Relaxed crystal structures

TbRu2P2 (I4/mmm), relaxed in PBE:
{"group": "I4/mmm", "cell": {"a": 4.05, "c": 9.636}, "sites": [["Tb", "2a", 0, 0, 0], ["Ru", "4d", 0, 0.5, 0.25], ["P", "4e", 0, 0, 0.3743]]}

TbScP2 (R-3m), relaxed in r2SCAN:
{"group": "R-3m", "cell": {"a": 3.901, "c": 19.046}, "sites": [["Tb", "3a", 0, 0, 0], ["Sc", "3b", 0, 0, 0.5], ["P", "6c", 0, 0, 0.2447]]}

TbPd2P2 (I4/mmm), relaxed in PBE:
{"group": "I4/mmm", "cell": {"a": 4.111, "c": 9.9}, "sites": [["Tb", "2a", 0, 0, 0], ["Pd", "4d", 0, 0.5, 0.25], ["P", "4e", 0, 0, 0.3884]]}

TbCo2P2 (I4/mmm), relaxed in r2SCAN:
{"group": "I4/mmm", "cell": {"a": 3.844, "c": 9.304}, "sites": [["Tb", "2a", 0, 0, 0], ["Co", "4d", 0, 0.5, 0.25], ["P", "4e", 0, 0, 0.3709]]}

TbZrP2 (R-3m), relaxed in r2SCAN:
{"group": "R-3m", "cell": {"a": 3.856, "c": 19.107}, "sites": [["Tb", "3a", 0, 0, 0], ["Zr", "3b", 0, 0, 0.5], ["P", "6c", 0, 0, 0.2447]]}

TbSc2ZrP4 (I4/mmm), relaxed in r2SCAN:
{"group": "I4/mmm", "cell": {"a": 5.406, "c": 10.82}, "sites": [["Tb", "2a", 0, 0, 0], ["Zr", "2b", 0, 0, 0.5], ["Sc", "4d", 0, 0.5, 0.25], ["P", "4c", 0, 0.5, 0], ["P", "4e", 0, 0, 0.2561]]}
